Relaxed structures: P-3m1 La2O3(01-11) on P42/mnm TiO2(100)

2 cells of La2O3(01-11) on 4 of TiO2(100), with [2-1-10] along [01-2]; the film is strained by +4.1% and −4.6% in the plane and +1.0% along its normal. The learned potential PET-MAD placed the film on the substrate, for up to three pairs of terminations. DFT then relaxed up to 6 Å on each side of the interface, with the rest of the substrate held and the rest of the film rigid, and the same atoms of each slab alone.

The interface (28 La, 106 O and 32 Ti atoms), relaxed in r2SCAN+rVV10:
166
Lattice="5.9148 4.5875 0 -5.9148 4.5875 0 0 0 53.76" pbc="T T F"
O -0.002 1.715 7.265
O -2.959 6.302 7.265
O -0.002 6.302 7.265
O 2.956 6.302 7.265
Ti -1.482 2.211 8.24
Ti 1.475 2.211 8.24
Ti -1.482 6.798 8.24
Ti 1.475 6.798 8.24
O -2.955 3.413 9.022
O 0.003 3.413 9.022
O 2.96 3.413 9.022
O 0.003 8 9.022
O -4.435 5.592 9.608
O -1.478 5.592 9.608
O 1.48 5.592 9.608
O 4.437 5.592 9.608
Ti -2.967 4.555 10.482
Ti -0.01 4.555 10.482
Ti 2.948 4.555 10.482
Ti -0.01 9.142 10.482
O -4.437 3.74 11.377
O -1.479 3.74 11.377
O 1.478 3.74 11.377
O 4.436 3.74 11.377
O 0.001 1.45 11.89
O -2.957 6.037 11.89
O 0 6.037 11.89
O 2.958 6.037 11.89
Ti -1.479 2.294 12.795
Ti 1.479 2.294 12.795
Ti -1.479 6.881 12.795
Ti 1.479 6.881 12.795
O -2.957 3.192 13.693
O 0 3.192 13.693
O 2.957 3.192 13.693
O 0 7.779 13.693
O -4.436 5.485 14.191
O -1.479 5.485 14.191
O 1.479 5.485 14.191
O 4.436 5.485 14.191
Ti 0 0 15.089
Ti -2.957 4.588 15.089
Ti 0 4.588 15.089
Ti 2.957 4.588 15.089
O -4.436 3.689 15.987
O -1.479 3.69 15.987
O 1.479 3.689 15.987
O 4.436 3.689 15.987
O 0 1.396 16.485
O -2.957 5.983 16.485
O 0 5.983 16.485
O 2.957 5.983 16.485
Ti -1.479 2.294 17.383
Ti 1.479 2.294 17.383
Ti -1.479 6.881 17.383
Ti 1.479 6.881 17.383
O -2.957 3.192 18.281
O 0 3.192 18.281
O 2.957 3.192 18.281
O 0 7.779 18.281
O -4.436 5.485 18.778
O -1.479 5.485 18.778
O 1.479 5.485 18.778
O 4.436 5.485 18.778
Ti 0 0 19.676
Ti -2.957 4.588 19.676
Ti 0 4.588 19.676
Ti 2.957 4.588 19.676
O 1.481 3.718 20.546
O -4.444 3.716 20.589
O -1.49 3.72 20.571
O 4.446 3.71 20.586
O -0.027 1.425 21.078
O -2.943 6.005 21.074
O 0 5.995 21.109
O 2.957 6 21.098
Ti -1.508 6.825 21.919
Ti 1.524 6.825 21.935
Ti 1.4 2.303 22.027
Ti -1.396 2.355 22.047
O 0.004 3.276 22.82
O 2.948 3.275 22.822
O -2.966 3.271 22.87
O 0.004 7.82 22.928
O -4.464 5.609 23.355
O 1.536 5.678 23.447
O 4.463 5.645 23.473
O -1.56 5.708 23.472
Ti 2.935 4.486 24.145
Ti -2.92 4.516 24.19
Ti -0.032 9.071 24.22
Ti 0.003 4.994 24.587
O -1.495 3.95 25.195
O 1.526 3.977 25.267
O 4.375 3.989 25.272
O -4.436 4.286 25.356
O 0.046 6.069 25.938
O -2.767 2.44 27.108
La -0.58 2.699 27.386
La 1.988 5.271 27.488
La -1.355 7.118 27.703
O 2.128 2.43 27.923
La -4.019 4.428 27.895
O 5.326 4.919 27.967
O -1.659 4.823 28.318
O 0.806 6.964 28.594
O -0.337 2.695 29.669
O 2.607 4.95 29.679
La 1.909 2.822 30.428
La 4.83 5.161 30.41
O -4.204 4.723 30.494
La -1.614 4.426 30.749
O -1.429 7.099 30.664
La 1.283 6.706 30.893
O -2.416 2.348 31.585
O 0.539 4.622 31.613
O 2.178 2.511 32.73
O 5.135 4.805 32.73
La -4.467 4.972 33.446
La -1.51 7.265 33.446
O -1.803 4.597 33.677
O 1.154 6.891 33.677
La -2.102 1.929 33.904
La 0.856 4.223 33.904
O 0.122 2.098 34.625
O 3.08 4.392 34.625
O -4.159 4.586 35.725
O -1.201 6.879 35.725
La -1.932 4.753 36.442
La 1.025 7.046 36.442
O -2.225 2.085 36.673
O 0.732 4.378 36.673
La 0.434 1.71 36.9
La 3.391 4.003 36.9
O -3.257 6.466 37.621
O -0.3 8.76 37.621
O -1.623 4.367 38.721
O 1.334 6.66 38.721
La -2.354 2.24 39.438
La 0.604 4.533 39.438
O 0.31 1.865 39.669
O 3.268 4.159 39.669
La -2.946 6.078 39.895
La 0.012 8.372 39.895
O -3.679 3.954 40.617
O -0.722 6.247 40.617
O -2.062 1.867 41.719
O 0.895 4.161 41.719
La 0.145 2.074 42.425
La 3.103 4.368 42.425
O -3.116 6.293 42.778
O -0.158 8.587 42.778
La -3.411 3.608 42.946
La -0.453 5.902 42.946
O -1.171 3.777 43.633
O 1.786 6.07 43.633
O 0.403 1.734 44.693
O 3.36 4.027 44.693
La -3.304 6.526 45.386
La -0.347 8.819 45.386
O -3.687 3.988 45.461
O -0.73 6.281 45.461
La -0.893 3.399 45.906
La 2.064 5.693 45.906
O -1.661 1.339 46.552
O 1.297 3.632 46.552

The strained slab of P-3m1 La2O3(01-11) alone (28 La and 42 O atoms), relaxed in r2SCAN+rVV10:
70
Lattice="5.9148 4.5875 0 -5.9148 4.5875 0 0 0 33.6" pbc="T T F"
O -2.873 2.905 6.874
O 0.084 5.199 6.874
La -0.696 3.15 7.547
La 2.261 5.444 7.547
O 2.126 2.559 7.978
La -4.198 4.612 8.046
O 5.083 4.853 7.978
La -1.24 6.906 8.046
O -1.986 4.815 8.746
O 0.972 7.109 8.746
O -0.394 2.755 9.818
O 2.564 5.049 9.818
La 1.84 2.928 10.517
La 4.798 5.221 10.517
O -4.368 4.832 10.683
O -1.41 7.126 10.683
La -1.717 4.464 11.027
La 1.24 6.758 11.027
O -2.472 2.384 11.752
O 0.485 4.678 11.752
O 2.115 2.572 12.858
O 5.073 4.865 12.858
La -4.53 5.032 13.575
La -1.573 7.326 13.575
O -1.866 4.658 13.806
O 1.091 6.952 13.806
La -2.165 1.99 14.032
La 0.793 4.283 14.032
O 0.059 2.159 14.754
O 3.017 4.452 14.754
O -4.222 4.646 15.854
O -1.264 6.94 15.854
La -1.995 4.813 16.571
La 0.963 7.107 16.571
O -2.288 2.145 16.802
O 0.669 4.439 16.802
La 0.371 1.771 17.028
La 3.328 4.064 17.028
O -3.32 6.527 17.75
O -0.363 8.821 17.75
O -1.686 4.427 18.85
O 1.271 6.721 18.85
La -2.417 2.3 19.567
La 0.541 4.594 19.567
O 0.247 1.926 19.797
O 3.205 4.22 19.797
La -3.009 6.139 20.024
La -0.051 8.433 20.024
O -3.742 4.014 20.746
O -0.785 6.308 20.746
O -2.125 1.928 21.848
O 0.833 4.221 21.848
La 0.082 2.135 22.554
La 3.04 4.429 22.554
O -3.179 6.354 22.906
O -0.221 8.648 22.906
La -3.473 3.669 23.075
La -0.516 5.963 23.075
O -1.234 3.837 23.762
O 1.723 6.131 23.762
O 0.34 1.794 24.822
O 3.297 4.088 24.822
La 2.548 1.999 25.515
La 5.505 4.293 25.515
O -3.75 4.048 25.59
O -0.792 6.342 25.59
La -0.956 3.46 26.034
La 2.001 5.753 26.034
O -1.724 1.399 26.681
O 1.234 3.693 26.681
